Relaxed structures: amorphous Si52B37Sr11 oxide

A learned potential made each cell by melting and quenching, and DFT then relaxed it at 0 K.

A cell of the glass, with its volume free (B14O65Si20Sr4), relaxed in r2SCAN+rVV10:
103
Lattice="11.0315 0 0 0 11.0315 0 0 0 11.0315" pbc="T T T"
O 8.635 10.893 0.136
Si 4.658 2.191 0.169
O 3.714 3.51 0.279
Si 0.519 4.873 0.704
Si 9.009 1.297 0.774
Si 7.584 9.849 0.766
O 1.62 10.87 0.766
O 8.429 4.463 0.857
O 4.473 5.941 0.851
O 10.53 1.35 1.24
O 1.965 5.401 1.201
Si 3.475 4.765 1.256
Si 4.795 7.467 1.258
O 5.482 2.102 1.557
O 6.398 10.63 1.575
O 6.274 7.404 1.844
O 8.358 8.877 1.805
Si 0.676 0.478 1.919
O 8.036 1.555 2.045
O 10.665 4.782 2.089
O 0.57 8.044 2.109
Si 6.505 1.064 2.256
Si 9.033 4.912 2.292
O 3.695 7.99 2.322
O 8.586 6.416 2.68
Si 7.616 7.717 2.664
O 3.634 4.359 2.818
O 0.042 10.323 2.779
O 1.44 1.552 2.903
B 0.138 8.952 2.961
O 8.531 3.951 3.473
B 3.824 8.262 3.738
O 6.164 1.023 3.817
Sr 1.204 6.417 3.837
B 0.951 2.281 3.96
O 5.009 8.86 4.13
O 7.288 8.127 4.197
Si 3.276 3.801 4.294
O 10.811 8.557 4.281
O 1.694 3.391 4.377
O 10.78 1.987 4.557
O 2.882 7.927 4.594
O 4.154 2.517 4.668
O 6.584 3.503 4.728
B 7.875 3.955 4.676
Si 5.706 2.149 4.873
B 5.959 8.223 4.953
O 10.378 5.707 5.119
O 3.534 5.048 5.306
O 5.631 6.82 5.345
O 9.858 10.7 5.517
Si 11.022 9.56 5.59
Si 10.03 1.234 5.802
O 8.489 4.465 5.796
B 9.93 4.675 5.808
O 1.389 10.208 5.836
Sr 8.579 7.112 5.946
O 8.468 1.681 6.039
Si 4.58 5.946 6.21
O 6.201 9.01 6.217
O 5.855 1.474 6.328
O 10.67 3.91 6.632
O 10.434 8.544 6.757
Sr 3.238 9.382 6.893
Si 7.28 1.35 7.101
O 5.431 4.858 7.117
O 10.82 1.624 7.187
O 3.778 6.835 7.294
B 11.006 2.945 7.516
O 1.581 7.457 7.49
Si 6.703 9.413 7.681
O 7.315 10.901 7.744
O 10.202 6.382 8.134
Si 0.077 7.811 8.056
O 7.289 2.491 8.23
B 6.198 5.194 8.192
O 6.836 6.424 8.166
B 2.639 6.791 8.177
O 7.911 8.435 8.198
O 0.517 3.37 8.692
O 5.42 9.196 8.733
B 7.698 7.247 8.864
B 6.426 3 9.149
O 6.32 4.365 9.259
O 2.615 6.434 9.419
O 2.572 10.113 9.41
O 10.987 8.476 9.456
O 9.173 4.449 9.618
Si 9.728 5.982 9.641
O 1.557 1.577 9.809
B 0.941 2.769 9.838
O 5.725 2.204 9.983
O 8.412 6.896 9.961
B 5.579 8.925 10.087
Si 2.383 0.299 10.387
O 6.84 9.115 10.575
O 8.764 2.429 10.678
B 8.774 3.787 10.734
O 10.866 6.008 10.802
O 4.633 8.36 10.907
O 3.798 0.878 10.956
O 0.717 3.451 11.027
Sr 1.725 8.209 10.952

A cell of the glass, with its volume free (B14O65Si20Sr4), relaxed in r2SCAN+rVV10:
103
Lattice="11.4894 0 0 0 11.4894 0 0 0 11.4894" pbc="T T T"
O 7.162 7.93 0.048
O 6.502 3.269 0.075
Si 8.978 0.177 0.362
O 2.373 0.251 0.487
Si 3.838 8.239 0.469
O 3.772 9.888 0.57
O 9.21 1.729 0.732
O 0.359 1.99 0.843
O 2.463 7.553 0.776
B 10.408 5.335 0.89
O 10.106 4.053 1.204
B 5.699 3.33 1.252
Si 10.436 2.499 1.453
O 9.818 6.394 1.502
O 5.192 4.589 1.601
O 5.01 7.839 1.568
Si 6.616 7.968 1.575
O 9.098 10.877 1.744
O 5.439 2.219 1.913
Sr 4.893 0.034 2.069
O 6.942 9.462 2.205
O 7.434 6.912 2.497
Si 9.046 6.968 2.794
Si 8.436 9.874 2.776
B 4.946 4.992 2.908
O 9.365 8.563 2.902
O 10.565 2.146 3.039
Sr 2.644 7.781 3.258
O 3.862 5.592 3.401
O 3.37 10.29 3.545
O 11.241 4.294 3.652
O 6.087 4.789 3.766
B 11.228 2.962 3.919
O 9.592 6.257 4.135
O 8.285 10.631 4.193
O 0.853 6.592 4.302
Si 11.088 5.668 4.515
O 4.348 0.931 4.806
Si 3.191 11.195 4.827
O 1.781 0.556 4.894
O 0.429 2.499 5.009
B 6.028 4.353 5.019
B 1.596 1.849 5.252
O 4.925 3.593 5.41
B 8.376 10.012 5.405
O 3.353 7.755 5.629
O 7.886 8.733 5.562
Sr 2.76 5.431 5.653
Si 4.241 2.201 5.826
O 2.628 2.589 5.856
B 6.629 8.281 5.858
O 6.988 4.665 5.975
O 6.422 6.937 5.986
O 5.622 9.176 6.002
O 11.056 5.152 6.058
O 3.326 10.386 6.224
B 7.28 5.935 6.368
Si 4.034 8.929 6.42
O 9.035 10.627 6.416
O 4.849 1.786 7.244
O 8.345 6.19 7.2
B 10.625 4.953 7.308
O 10.14 3.752 7.716
O 9.797 8.449 7.728
Si 9.43 10.019 7.864
O 2.511 5.821 8.044
O 4.064 8.709 8.05
O 10.693 6.026 8.221
Si 9.363 6.966 8.183
O 10.762 10.776 8.388
Si 5.503 2 8.695
O 6.636 0.866 8.879
O 6.215 3.433 8.926
O 8.186 10.218 8.882
O 3.262 3.744 8.985
B 2.474 4.888 8.968
O 6.43 7.763 8.963
O 9.857 1.612 9.194
Si 9.906 3.223 9.239
Si 5.108 8.659 9.258
Si 10.828 0.366 9.589
O 8.815 7.053 9.7
Si 7.007 11.009 9.66
O 4.319 1.807 9.808
Sr 1.625 7.632 9.821
O 5.668 10.102 9.753
O 0.806 0.916 9.922
B 3.33 2.75 9.929
O 8.59 3.82 9.937
O 11.241 3.658 10.054
O 1.633 5.126 10.084
Si 6.998 3.997 10.244
Si 7.271 7.058 10.172
O 6.717 5.582 10.383
O 4.314 7.881 10.44
B 0.405 4.761 10.511
O 1.965 9.855 10.476
O 10.175 11.147 10.898
O 2.44 2.673 10.954
O 7.532 11.38 11.161
Si 1.476 1.434 11.315
O 11.326 5.641 11.404
B 2.626 10.469 11.416
